Relaxed structures: Al0.125Ga0.875As0.5625Sb0.4375/In0.4375Ga0.5625As on InP(001)

Each layer is strained to the substrate's lattice, and an alloy is one quasirandom cell.

A superlattice of the two layers (Al4As39Ga34In10Sb9), relaxed in r2SCAN:
96
Lattice="8.3226 0 0 0 8.3226 0 0 0 34.8658" pbc="T T T"
Al 0.074 8.294 0.688
Ga 8.308 4.203 0.774
Ga 4.098 8.315 0.793
Ga 4.178 4.174 0.857
As 2.056 4.173 2.165
As 6.271 4.198 2.243
As 2.05 8.308 2.16
Sb 6.273 8.291 2.248
Ga 2.008 2.084 3.516
Ga 2.067 6.235 3.578
Ga 6.344 2.176 3.658
Al 6.248 6.142 3.765
As 0.067 2.097 5.037
As 0.058 6.224 5.045
As 4.097 6.221 5.043
Sb 4.123 2.097 5.077
Ga 0.11 4.164 6.433
Ga 0.093 8.318 6.413
Ga 4.041 4.275 6.545
Ga 4.057 8.205 6.518
As 2.038 4.195 7.948
As 2.04 8.289 7.943
Sb 6.272 4.199 7.957
Sb 6.273 8.282 7.956
Ga 2.068 2.097 9.275
Ga 1.981 6.224 9.387
Ga 6.245 2.079 9.472
Ga 6.37 6.24 9.588
Sb 4.096 2.098 10.939
Sb 4.118 6.228 10.948
Sb 0.06 2.092 10.96
As 0.075 6.221 10.976
Al 0.13 8.206 12.421
Ga 4.03 0.003 12.484
Ga 0.039 4.254 12.49
Ga 4.136 4.163 12.556
As 2.076 4.188 13.944
As 6.256 4.195 13.887
As 2.064 8.286 13.949
Sb 6.244 8.301 13.877
Ga 2.013 2.082 15.281
Ga 6.321 2.175 15.31
Al 6.208 6.148 15.402
Ga 2.121 6.231 15.382
As 0.012 2.099 16.698
As 8.318 6.221 16.662
Sb 4.159 2.088 16.829
As 4.173 6.225 16.841
In 8.294 8.299 18.244
In 8.321 4.182 18.283
Ga 4.154 4.254 18.323
Ga 4.18 8.222 18.326
As 2.172 4.259 19.746
As 2.151 8.219 19.731
As 6.141 4.174 19.78
As 6.162 8.308 19.81
In 2.126 2.082 21.206
Ga 6.18 2.098 21.172
Ga 2.114 6.233 21.186
Ga 6.207 6.224 21.181
As 8.317 6.163 22.503
As 8.201 2.173 22.585
As 4.166 6.245 22.603
As 4.272 2.074 22.718
Ga 4.19 4.196 24.018
Ga 8.276 4.199 24.004
Ga 4.202 8.285 24.032
In 8.283 8.3 24.036
As 2.084 4.161 25.328
As 2.193 0.007 25.423
As 6.22 4.267 25.446
As 6.129 8.225 25.54
In 2.152 2.11 26.972
In 6.184 2.107 26.974
In 2.14 6.219 26.961
Ga 6.183 6.226 26.96
As 8.213 6.244 28.321
As 0.006 2.079 28.448
As 4.274 6.223 28.539
As 4.172 2.095 28.662
In 8.27 4.204 29.947
Ga 4.212 4.196 29.99
Ga 4.204 8.285 29.976
In 8.287 8.279 29.957
As 2.17 4.281 31.344
As 2.178 8.209 31.382
As 6.151 0.001 31.506
As 6.152 4.163 31.515
In 2.108 2.108 32.803
Ga 2.135 6.219 32.833
Ga 6.198 2.082 32.896
Ga 6.195 6.243 32.879
As 0.019 6.23 34.176
As 8.249 2.101 34.282
As 4.148 6.23 34.297
As 4.219 2.098 34.359
